Relaxed crystal structures

Cu2InAlS4 (I-4), relaxed in HSE06:
{"group": "I-4", "cell": {"a": 5.445, "c": 10.829}, "sites": [["Cu", "2a", 0, 0, 0], ["Cu", "2c", 0, 0.5, 0.25], ["In", "2b", 0, 0, 0.5], ["Al", "2d", 0, 0.5, 0.75], ["S", "8g", 0.2325, 0.2458, 0.8677]]}

BaErCuS3 (Cmcm), relaxed in HSE06:
{"group": "Cmcm", "cell": {"a": 3.997, "b": 13.511, "c": 10.147}, "sites": [["Ba", "4c", 0, 0.2548, 0.25], ["Er", "4a", 0, 0, 0], ["Cu", "4c", 0, 0.531, 0.25], ["S", "4c", 0, 0.933, 0.25], ["S", "8f", 0, 0.3698, 0.5613]]}

KCuThS3 (Cmcm), relaxed in HSE06:
{"group": "Cmcm", "cell": {"a": 4.09, "b": 14.113, "c": 10.565}, "sites": [["K", "4c", 0, 0.2557, 0.25], ["Cu", "4c", 0, 0.5305, 0.25], ["Th", "4a", 0, 0, 0], ["S", "4c", 0, 0.9355, 0.25], ["S", "8f", 0, 0.3768, 0.5674]]}

Cu3NbS4 (P-43m), relaxed in HSE06:
{"group": "P-43m", "cell": {"a": 5.565}, "sites": [["Cu", "3c", 0, 0.5, 0.5], ["Nb", "1b", 0.5, 0.5, 0.5], ["S", "4e", 0.2619, 0.2619, 0.2619]]}

KCuZrS3 (Cmcm), relaxed in HSE06:
{"group": "Cmcm", "cell": {"a": 3.754, "b": 14.213, "c": 9.798}, "sites": [["K", "4c", 0, 0.2554, 0.25], ["Cu", "4c", 0, 0.5346, 0.25], ["Zr", "4a", 0, 0, 0], ["S", "4c", 0, 0.9371, 0.25], ["S", "8f", 0, 0.3802, 0.5515]]}

BaCuScS3 (Cmcm), relaxed in HSE06:
{"group": "Cmcm", "cell": {"a": 3.902, "b": 13.419, "c": 9.802}, "sites": [["Ba", "4c", 0, 0.2549, 0.25], ["Cu", "4c", 0, 0.532, 0.25], ["Sc", "4a", 0, 0, 0], ["S", "4c", 0, 0.9356, 0.25], ["S", "8f", 0, 0.3734, 0.5528]]}

LuCuS2 (P3m1), relaxed in HSE06:
{"group": "P3m1", "cell": {"a": 3.872, "c": 6.136}, "sites": [["Lu", "1a", 0, 0, 0], ["Cu", "1b", "1/3", "2/3", 0.3997], ["S", "1b", "1/3", "2/3", 0.7742], ["S", "1c", "2/3", "1/3", 0.2623]]}

SrLuCuS3 (Cmcm), relaxed in HSE06:
{"group": "Cmcm", "cell": {"a": 3.905, "b": 12.991, "c": 10.049}, "sites": [["Sr", "4c", 0, 0.2506, 0.25], ["Lu", "4a", 0, 0, 0], ["Cu", "4c", 0, 0.527, 0.25], ["S", "4c", 0, 0.9234, 0.25], ["S", "8f", 0, 0.3654, 0.5645]]}
